Relaxed surfaces of NiTeO4 (P21/c)

Miller indices refer to the conventional cell with roughly a = 5.5 Å, b = 4.7 Å, c = 5.6 Å, beta = 113.3°. A slab's termination, or an adsorbate's site, needn't be the most stable one. Unless it was free, the lattice is the bulk crystal's, which may come from another functional.

A (010) slab (8 Ni, 32 O and 8 Te atoms), relaxed in r2SCAN:
48
Lattice="5.5748 0 0 -1.1617 10.1346 0 0 0 23.2542" pbc="T T F"
O 2.59 1.734 7.106
O -0.779 6.801 7.106
O 0.879 4.086 7.17
O 3.086 9.154 7.17
Te 1.253 2.534 8.104
Te 3.46 7.601 8.104
Ni 2.843 0.068 8.184
Ni -0.526 5.135 8.184
O 1.074 0.824 8.934
O 3.281 5.891 8.934
O 5.112 3.259 9.054
O 1.743 8.326 9.054
O 2.353 3.301 9.499
O 4.559 8.368 9.499
O 3.927 0.863 9.663
O 0.558 5.93 9.663
Ni 0.01 0.029 10.473
Te 3.951 2.571 10.452
Ni 2.217 5.096 10.473
Te 0.582 7.639 10.452
O 3.865 4.242 11.294
O 0.497 9.309 11.294
O -0.104 1.825 11.441
O 2.103 6.892 11.441
O 2.684 1.825 11.813
O -0.685 6.892 11.813
O 1.078 4.242 11.96
O 3.285 9.309 11.96
Ni 2.798 0.029 12.781
Te 1.163 2.571 12.803
Ni -0.57 5.096 12.781
Te 3.37 7.639 12.802
O 1.139 0.863 13.591
O 3.346 5.93 13.591
O 5.14 3.301 13.755
O 1.772 8.368 13.755
O 2.324 3.259 14.2
O 4.531 8.326 14.2
O 3.861 0.823 14.32
O 0.493 5.891 14.32
Ni 0.055 0.068 15.071
Te 4.041 2.534 15.15
Ni 2.262 5.135 15.071
Te 0.672 7.601 15.15
O -0.198 1.734 16.149
O 3.666 4.086 16.084
O 2.009 6.801 16.149
O 0.298 9.154 16.084

A (010) slab with OH added as an adsorbate (1 H, 8 Ni, 33 O and 8 Te atoms, net moment 1 μB), relaxed in r2SCAN with the first 28 atoms held:
50
Lattice="5.5748 0 0 -1.1617 10.1346 0 0 0 23.2542" pbc="T T F"
O 2.59 1.734 5.856
O 0.879 4.086 5.92
O -0.779 6.801 5.856
O 3.086 9.154 5.92
Ni 2.843 0.068 6.934
Te 1.253 2.534 6.854
Ni -0.526 5.135 6.934
Te 3.46 7.601 6.854
O 1.074 0.824 7.684
O 3.281 5.891 7.684
O 5.112 3.259 7.804
O 1.743 8.326 7.804
O 2.353 3.301 8.249
O 4.559 8.368 8.249
O 3.927 0.863 8.413
O 0.558 5.93 8.413
Ni 0.01 0.029 9.223
Te 3.951 2.571 9.202
Ni 2.217 5.096 9.223
Te 0.582 7.639 9.202
O 3.865 4.242 10.044
O 0.497 9.309 10.044
O -0.104 1.825 10.191
O 2.103 6.892 10.191
O 2.684 1.825 10.563
O -0.685 6.892 10.563
O 1.078 4.242 10.71
O 3.285 9.309 10.71
Ni 1.63 10.12 11.509
Te 1.193 2.572 11.553
Ni -0.535 5.137 11.553
Te 3.319 7.652 11.562
O 1.145 0.84 12.311
O 3.397 5.979 12.433
O 5.19 3.303 12.521
O 1.748 8.362 12.51
O 4.501 8.427 12.906
O 3.952 0.759 12.985
O 2.405 3.149 12.974
O 0.502 5.977 13.035
Ni 5.566 0.016 13.713
Te 4.048 2.502 13.829
Te 0.54 7.567 13.956
Ni 3.167 5.733 14.381
O 0.216 9.329 14.669
O 5.391 1.535 14.783
O 3.896 3.971 14.92
O 2.003 7.138 15.005
O 4.697 6.796 15.177
H 4.296 7.51 15.698

A (010) slab (8 Ni, 32 O and 8 Te atoms), relaxed in r2SCAN with the first 28 atoms held:
48
Lattice="5.5748 0 0 -1.1617 10.1346 0 0 0 23.2542" pbc="T T F"
O 2.59 1.734 5.856
O 0.879 4.086 5.92
O -0.779 6.801 5.856
O 3.086 9.154 5.92
Ni 2.843 0.068 6.934
Te 1.253 2.534 6.854
Ni -0.526 5.135 6.934
Te 3.46 7.601 6.854
O 1.074 0.824 7.684
O 3.281 5.891 7.684
O 5.112 3.259 7.804
O 1.743 8.326 7.804
O 2.353 3.301 8.249
O 4.559 8.368 8.249
O 3.927 0.863 8.413
O 0.558 5.93 8.413
Ni 0.01 0.029 9.223
Te 3.951 2.571 9.202
Ni 2.217 5.096 9.223
Te 0.582 7.639 9.202
O 3.865 4.242 10.044
O 0.497 9.309 10.044
O -0.104 1.825 10.191
O 2.103 6.892 10.191
O 2.684 1.825 10.563
O -0.685 6.892 10.563
O 1.078 4.242 10.71
O 3.285 9.309 10.71
Ni 4.953 5.038 11.434
Ni 2.773 0.015 11.52
Te 1.185 2.575 11.584
Te 3.39 7.668 11.578
O 1.115 0.854 12.329
O 3.369 5.937 12.357
O 1.664 8.278 12.44
O 5.162 3.338 12.516
O 4.528 8.401 12.949
O 3.848 0.813 13.013
O 2.367 3.222 12.955
Ni -0.009 0.101 13.796
Te 3.997 2.534 13.864
Te 0.729 7.764 14.079
O -0.132 6.136 14.17
Ni 3.506 5.825 14.323
O 5.297 1.694 14.887
O 3.816 4.035 14.913
O 2.306 7.224 14.873
O 0.274 9.329 14.899

A (010) slab (8 Ni, 32 O and 8 Te atoms), relaxed in HSE06+D4 with the first 28 atoms held:
48
Lattice="5.5748 0 0 -1.1617 10.1346 0 0 0 23.2542" pbc="T T F"
O 2.59 1.734 5.856
O 0.879 4.086 5.92
O -0.779 6.801 5.856
O 3.086 9.154 5.92
Ni 2.843 0.068 6.934
Te 1.253 2.534 6.854
Ni -0.526 5.135 6.934
Te 3.46 7.601 6.854
O 1.074 0.824 7.684
O 3.281 5.891 7.684
O 5.112 3.259 7.804
O 1.743 8.326 7.804
O 2.353 3.301 8.249
O 4.559 8.368 8.249
O 3.927 0.863 8.413
O 0.558 5.93 8.413
Ni 0.01 0.029 9.223
Te 3.951 2.571 9.202
Ni 2.217 5.096 9.223
Te 0.582 7.639 9.202
O 3.865 4.242 10.044
O 0.497 9.309 10.044
O -0.104 1.825 10.191
O 2.103 6.892 10.191
O 2.684 1.825 10.563
O -0.685 6.892 10.563
O 1.078 4.242 10.71
O 3.285 9.309 10.71
Ni 2.788 0.03 11.521
Te 1.169 2.575 11.529
Ni -0.58 5.097 11.521
Te 3.375 7.642 11.529
O 1.12 0.888 12.31
O 3.327 5.956 12.31
O 5.154 3.289 12.486
O 1.786 8.357 12.486
O 2.336 3.241 12.907
O 4.543 8.309 12.907
O 3.818 0.847 13.077
O 0.45 5.915 13.077
Ni 0.046 0.063 13.793
Ni 2.253 5.13 13.793
Te 4.05 2.536 13.853
Te 0.681 7.604 13.853
O 3.65 4.046 14.802
O 0.282 9.113 14.802
O 5.354 1.746 14.866
O 1.986 6.814 14.866

A (010) slab with OH added as an adsorbate (1 H, 8 Ni, 33 O and 8 Te atoms, net moment 1 μB), relaxed in HSE06+D4 with the first 28 atoms held:
50
Lattice="5.5748 0 0 -1.1617 10.1346 0 0 0 23.2542" pbc="T T F"
O 2.59 1.734 5.856
O 0.879 4.086 5.92
O -0.779 6.801 5.856
O 3.086 9.154 5.92
Ni 2.843 0.068 6.934
Te 1.253 2.534 6.854
Ni -0.526 5.135 6.934
Te 3.46 7.601 6.854
O 1.074 0.824 7.684
O 3.281 5.891 7.684
O 5.112 3.259 7.804
O 1.743 8.326 7.804
O 2.353 3.301 8.249
O 4.559 8.368 8.249
O 3.927 0.863 8.413
O 0.558 5.93 8.413
Ni 0.01 0.029 9.223
Te 3.951 2.571 9.202
Ni 2.217 5.096 9.223
Te 0.582 7.639 9.202
O 3.865 4.242 10.044
O 0.497 9.309 10.044
O -0.104 1.825 10.191
O 2.103 6.892 10.191
O 2.684 1.825 10.563
O -0.685 6.892 10.563
O 1.078 4.242 10.71
O 3.285 9.309 10.71
Te 1.198 2.574 11.525
Ni -0.536 5.142 11.544
Te 3.319 7.657 11.54
Ni 1.618 10.114 11.499
O 1.126 0.873 12.286
O 3.385 6.006 12.404
O -0.365 3.291 12.502
O 1.755 8.349 12.491
O 2.427 3.123 12.927
O 4.503 8.435 12.866
O 3.945 0.77 12.978
O 0.49 6 13.023
Ni 5.557 0.015 13.675
Te 4.06 2.5 13.772
Te 0.542 7.584 13.918
Ni 3.161 5.749 14.363
O 0.211 9.34 14.606
O 5.366 1.53 14.744
O 3.872 3.927 14.882
O 1.987 7.169 14.971
O 4.703 6.836 15.132
H 4.313 7.539 15.666
